Relaxed structures from a DFT study of Si on C's site next to interstitial C in SiC (P63mc); 4H polytype, on the C site with 4 Si at 1.89 Å

They can include metastable forms, forms that only their symmetry keeps from distorting, and reference structures, such as a clean host or a free molecule. Many lattices were held, and may come from another functional. Learned potentials proposed many of the starting structures, and made any amorphous part.

A supercell with the defect (80 C and 81 Si atoms), relaxed in r2SCAN:
161
Lattice="-6.1558 10.6622 0 7.6948 -2.6655 -10.0772 -12.3116 -5.3311 0" pbc="T T T"
Si -3.076 -5.326 -10.063
Si 0 -5.331 -10.075
Si -9.232 -0.002 -10.066
Si 3.079 0.001 -10.072
Si 6.151 0.001 -10.069
Si -7.682 2.662 -10.061
Si 1.545 2.67 -10.065
Si 4.615 2.666 -10.075
C -0.067 5.202 -8.251
C -6.194 -5.263 -8.181
C -3.009 -5.239 -8.186
C -7.699 -2.658 -8.192
C -4.618 -2.661 -8.193
C 1.492 -2.653 -8.202
C -1.531 -2.624 -8.206
C 4.488 -2.649 -8.239
C -9.199 -0.038 -8.175
C -6.143 0.001 -8.189
C -3.078 -0.014 -8.203
C 0.009 0.014 -8.198
C 3.079 0.002 -8.183
C -1.543 2.61 -8.208
C -7.57 2.683 -8.186
C -4.568 2.662 -8.202
C 1.545 2.685 -8.177
C -6.146 5.342 -8.188
C -3.088 5.324 -8.188
Si -10.817 2.648 -7.957
Si -6.18 -3.518 -7.555
Si -3.046 -3.49 -7.56
Si -0.024 -3.541 -7.563
Si -7.68 -0.911 -7.555
Si -4.613 -0.894 -7.564
Si -1.526 -0.868 -7.567
Si 1.534 -0.881 -7.561
Si -3.065 1.746 -7.565
Si -6.075 1.78 -7.557
Si 0.013 1.78 -7.56
Si 3.076 1.785 -7.555
Si -1.59 4.349 -7.561
Si -4.619 4.435 -7.561
Si -0.458 6.833 -7.558
Si -3.175 7.108 -7.555
Si -4.586 -5.917 -7.477
Si 4.619 -0.886 -7.546
Si -8.952 1.681 -7.46
Si -7.671 4.457 -7.542
Si 1.534 4.476 -7.534
C -11.502 2.02 -6.348
C -7.682 -6.235 -5.655
C -9.231 -3.551 -5.659
C -6.163 -3.549 -5.661
C -3.057 -3.495 -5.667
C -7.689 -0.895 -5.661
C -4.619 -0.9 -5.671
C -1.526 -0.87 -5.669
C 1.539 -0.885 -5.663
C -3.07 1.736 -5.67
C -6.071 1.772 -5.663
C 0.011 1.778 -5.662
C -1.611 4.333 -5.667
C -4.625 4.43 -5.668
C -0.454 6.851 -5.744
C -6.187 7.118 -5.668
C -3.189 7.097 -5.663
C -10.788 -0.865 -5.643
C -8.993 1.771 -5.587
C -7.669 4.46 -5.647
C -10.69 4.612 -5.601
Si -10.49 2.804 -5.126
Si -9.23 -5.329 -5.037
Si -6.142 -5.319 -5.014
Si -10.768 -2.659 -5.033
Si -7.693 -2.663 -5.034
Si -4.621 -2.664 -5.043
Si -1.538 -2.636 -5.043
Si -9.213 0.01 -5.016
Si -6.145 -0.002 -5.044
Si -3.084 -0.02 -5.049
Si 0.008 0.009 -5.039
Si -1.555 2.607 -5.035
Si -7.552 2.685 -4.999
Si -4.572 2.657 -5.038
Si -0.096 5.211 -5.019
Si -6.142 5.344 -5.04
Si -3.103 5.312 -5.044
Si -9.168 5.42 -5.009
Si -4.668 8.001 -5.037
Si -1.677 7.991 -5.018
C -4.622 -2.67 -3.155
C -6.158 -0.003 -3.158
C -3.09 -0.011 -3.164
C -10.768 2.661 -3.238
C -4.602 2.667 -3.15
C -1.54 2.653 -3.151
C -6.141 5.336 -3.151
C -3.081 5.326 -3.152
C -7.699 7.995 -3.158
C -4.622 7.998 -3.152
C -9.235 -5.331 -3.144
C -10.772 -2.67 -3.14
C -7.696 -2.668 -3.146
C -12.33 -0.023 -3.142
C -9.229 -0.007 -3.14
C -0.003 -0.003 -3.143
C -13.875 2.662 -3.14
C -7.653 2.679 -3.125
C -12.315 5.334 -3.14
C -9.212 5.345 -3.135
Si -10.778 0.883 -2.559
Si -12.311 3.546 -2.558
Si -10.772 -4.445 -2.512
Si -7.695 -4.442 -2.512
Si -12.314 -1.794 -2.506
Si -9.232 -1.78 -2.511
Si -6.157 -1.779 -2.522
Si -3.085 -1.784 -2.531
Si -13.86 0.881 -2.516
Si -7.689 0.892 -2.522
Si -4.624 0.889 -2.531
Si -1.56 0.885 -2.538
Si -3.071 3.55 -2.516
Si -15.401 3.557 -2.505
Si -9.218 3.554 -2.54
Si -6.129 3.566 -2.5
Si -10.767 6.219 -2.52
Si -7.678 6.216 -2.518
Si -4.612 6.223 -2.516
Si -6.16 8.867 -2.536
C -10.781 0.887 -0.653
C -1.587 0.894 -0.657
C -12.307 3.546 -0.65
C -6.171 8.837 -0.657
C -10.781 -4.454 -0.596
C -12.313 -1.788 -0.613
C -9.232 -1.78 -0.623
C -6.158 -1.777 -0.627
C -13.854 0.885 -0.624
C -7.699 0.892 -0.634
C -4.642 0.895 -0.643
C -9.239 3.538 -0.647
C -15.393 3.556 -0.612
C -6.145 3.562 -0.612
C -3.077 3.555 -0.622
C -13.847 6.22 -0.623
C -10.767 6.217 -0.63
C -7.693 6.193 -0.638
C -4.613 6.222 -0.622
C -9.245 8.878 -0.637
Si -0.065 -0.042 -0.127
Si -12.314 -0.002 -0.007
Si -9.238 0.008 -0.016
Si -6.172 0.002 -0.01
Si -3.121 0 -0.037
Si -13.847 2.663 -0.004
Si -10.776 2.655 -0.017
Si -7.691 2.667 -0.01
Si -12.302 5.324 -0.013
Si -9.235 5.31 -0.017
Si -10.78 7.991 -0.004
Si -7.717 7.956 -0.039
